Relaxed surfaces of FeRu3Al2Ta2 (P-4m2)

Miller indices refer to the conventional cell with roughly a = 4.3 Å, c = 6.1 Å. A slab's termination, or an adsorbate's site, needn't be the most stable one. Unless it was free, the lattice is the bulk crystal's, which may come from another functional.

A (100) slab (6 Al, 3 Fe, 9 Ru and 6 Ta atoms), relaxed in r2SCAN with the first 8 atoms held:
24
Lattice="4.304 0 0 0 6.0893 0 0 0 25.66" pbc="T T F"
Ru 2.152 0 11.754
Ta 0 1.493 11.754
Ru 2.152 3.045 11.754
Al 0 4.584 11.754
Fe 0 0 13.906
Al 2.152 1.505 13.906
Ru 0 3.045 13.906
Ta 2.152 4.597 13.906
Al 0 4.574 7.354
Ta 0 1.492 7.515
Ru 2.152 3.074 7.525
Ru 2.152 6.048 7.542
Fe 0 0.016 9.593
Al 2.152 1.497 9.588
Ru 0 3.032 9.599
Ta 2.152 4.593 9.575
Ta 0 1.494 16.083
Ru 2.152 3.06 16.075
Al 0 4.583 16.071
Ru 2.152 6.077 16.057
Fe 0 0.038 18.046
Ru 0 3.01 18.142
Ta 2.152 4.607 18.181
Al 2.152 1.478 18.31

A (112) slab (10 Al, 5 Fe, 15 Ru and 10 Ta atoms), relaxed in r2SCAN:
40
Lattice="6.0868 0 0 0 8.6098 0 0 0 23.5517" pbc="T T F"
Al 1.534 4.336 7.39
Al 1.545 8.578 7.355
Ru 3.001 2.155 7.545
Ta 4.575 4.326 7.535
Ru 0.032 6.445 7.544
Ta 4.535 8.582 7.503
Ru 0.044 2.173 7.567
Fe 3.014 6.457 7.643
Ru 3.049 0.003 9.625
Ru 6.074 0.006 9.611
Ta 1.523 2.176 9.622
Al 4.563 2.17 9.622
Ru 3.059 4.306 9.622
Fe 6.066 4.301 9.613
Ta 1.52 6.437 9.584
Al 4.575 6.442 9.607
Al 1.517 0.02 11.795
Ta 4.561 0.026 11.794
Fe 3.044 2.155 11.776
Ru 6.08 2.155 11.776
Al 1.517 4.29 11.757
Ta 4.561 4.284 11.758
Ru 3.043 6.46 11.776
Ru 6.08 6.46 11.776
Ru 3.059 0.004 13.929
Fe 6.066 0.009 13.939
Ta 1.523 2.134 13.93
Al 4.563 2.14 13.93
Ru 3.049 4.307 13.926
Ru 6.074 4.305 13.941
Al 4.575 6.478 13.945
Ta 1.52 6.483 13.967
Fe 3.014 6.463 15.909
Ru 0.044 2.137 15.985
Ru 3.001 2.155 16.007
Ta 4.535 4.338 16.049
Ru 0.032 6.475 16.008
Ta 4.575 8.594 16.017
Al 1.545 4.342 16.196
Al 1.534 8.584 16.161

A (113) slab (28 Al, 14 Fe, 42 Ru and 28 Ta atoms), relaxed in r2SCAN:
112
Lattice="6.0868 0 0 0 21.949 0 0 0 26.7206" pbc="T T F"
Ru 0.005 1.839 7.69
Ru 3.061 1.811 7.652
Al 1.543 3.853 7.882
Al 4.569 14.93 7.938
Ta 4.564 3.821 7.994
Ta 1.522 14.947 8.003
Ru 0.04 5.874 8.407
Ru 3.059 16.879 8.363
Fe 3.004 5.866 8.513
Fe 0.012 16.827 8.455
Al 1.544 7.974 8.613
Al 4.602 18.99 8.58
Ta 1.502 19.032 8.737
Ta 4.527 7.937 8.757
Ru 0.033 10.07 9.213
Ru 3 10.057 9.19
Ru 3.096 21.111 9.177
Ru 6.033 21.102 9.157
Al 1.521 12.194 9.451
Ta 4.569 12.171 9.511
Ta 1.53 1.265 9.566
Al 4.566 1.287 9.618
Ru 0.006 14.305 9.913
Fe 3.012 14.317 9.902
Ru 3.051 3.382 10.049
Fe 6.07 3.382 10.035
Ta 1.516 5.466 10.423
Al 4.574 5.466 10.436
Al 1.531 16.462 10.405
Ta 4.566 16.469 10.376
Ru 0.009 18.589 10.813
Ru 3.035 18.6 10.799
Ru 3.048 7.581 10.87
Ru 6.068 7.585 10.854
Ta 1.52 9.706 11.24
Al 4.561 9.714 11.239
Al 1.525 20.727 11.233
Ta 4.568 20.709 11.238
Ru 3.06 11.837 11.594
Fe 6.061 11.837 11.595
Ru 0.004 0.857 11.706
Fe 3.045 0.856 11.716
Ta 1.517 13.902 12.021
Al 4.562 13.929 12.033
Al 1.519 2.943 12.117
Ta 4.562 2.939 12.102
Ru 0.003 16.042 12.487
Ru 3.037 16.046 12.485
Ru 3.04 5.068 12.583
Ru 6.079 5.07 12.579
Al 1.516 7.193 13.003
Ta 4.558 7.197 13.001
Ta 1.525 18.188 12.952
Al 4.564 18.181 12.954
Fe 3.045 9.289 13.36
Ru 6.079 9.289 13.36
Fe 0.009 20.264 13.36
Ru 3.042 20.264 13.36
Al 1.516 11.385 13.717
Ta 4.558 11.381 13.72
Ta 1.525 0.39 13.768
Al 4.564 0.398 13.766
Ru 3.04 13.511 14.137
Ru 6.079 13.509 14.141
Ru 0.003 2.537 14.233
Ru 3.037 2.533 14.236
Al 1.519 15.635 14.604
Ta 4.562 15.64 14.619
Ta 1.517 4.677 14.7
Al 4.562 4.65 14.688
Ru 0.004 17.722 15.014
Fe 3.045 17.723 15.005
Ru 3.06 6.742 15.127
Fe 6.061 6.741 15.125
Ta 1.52 8.872 15.48
Al 4.561 8.864 15.482
Al 1.525 19.801 15.487
Ta 4.568 19.818 15.483
Ru 3.048 10.998 15.851
Ru 6.068 10.993 15.867
Ru 0.009 21.939 15.908
Ru 3.035 21.928 15.922
Al 1.531 2.117 16.316
Ta 4.566 2.11 16.344
Ta 1.516 13.113 16.298
Al 4.574 13.112 16.285
Ru 3.051 15.197 16.671
Fe 6.07 15.196 16.686
Ru 0.006 4.273 16.808
Fe 3.012 4.262 16.818
Al 4.566 17.291 17.103
Ta 4.569 6.408 17.21
Ta 1.53 17.313 17.155
Al 1.521 6.385 17.27
Ru 0.033 8.508 17.507
Ru 3 8.521 17.53
Ru 3.096 19.417 17.543
Ru 6.033 19.426 17.564
Ta 4.527 10.641 17.963
Ta 1.502 21.496 17.983
Al 1.544 10.604 18.108
Al 4.602 21.538 18.141
Fe 3.004 12.713 18.208
Fe 0.012 1.751 18.265
Ru 0.04 12.705 18.314
Ru 3.059 1.7 18.357
Ta 1.522 3.631 18.718
Ta 4.564 14.758 18.727
Al 4.569 3.649 18.782
Al 1.543 14.726 18.838
Ru 0.005 16.739 19.03
Ru 3.061 16.768 19.068

A (101) slab (12 Al, 6 Fe, 18 Ru and 12 Ta atoms), relaxed in r2SCAN with the first 20 atoms held:
48
Lattice="7.4568 0 0 0 8.608 0 0 0 25.4441" pbc="T T F"
Fe 4.973 0 10.965
Ru 1.244 2.152 10.965
Fe 4.973 4.304 10.965
Ru 1.244 6.456 10.965
Al 6.202 2.152 11.833
Al 6.202 6.456 11.833
Al 2.501 0 11.853
Al 2.501 4.304 11.853
Ru 0.002 0 12.722
Ru 3.73 2.152 12.722
Ru 0.002 4.304 12.722
Ru 3.73 6.456 12.722
Ta 4.949 0 13.584
Ta 1.269 2.152 13.618
Ta 4.949 4.304 13.584
Ta 1.269 6.456 13.618
Fe 2.488 0 14.479
Ru 6.217 2.152 14.479
Fe 2.488 4.304 14.479
Ru 6.217 6.456 14.479
Ru 3.718 6.453 7.652
Fe 7.413 0.024 7.802
Al 4.935 0.015 8.344
Al 1.225 6.433 8.31
Al 1.264 2.172 8.371
Al 4.948 4.291 8.413
Ru 2.471 0.008 9.207
Ru 6.224 2.114 9.195
Ru 6.222 6.462 9.195
Ru 2.495 4.309 9.252
Ta 3.746 2.14 9.988
Ta 7.416 4.309 9.972
Ta 3.768 6.471 10.066
Ta 7.438 8.593 10.084
Al 3.708 2.144 15.317
Al 0.042 4.289 15.281
Al 3.678 6.447 15.395
Al 0.01 8.596 15.429
Ru 1.243 2.137 16.245
Ru 5.026 4.318 16.233
Ru 1.186 6.423 16.22
Ru 4.946 8.597 16.186
Ta 2.449 8.567 16.937
Ta 6.217 2.155 17.043
Ta 2.54 4.251 16.973
Ta 6.11 6.479 17.043
Fe 0.153 4.559 17.6
Ru 3.756 2.094 17.833
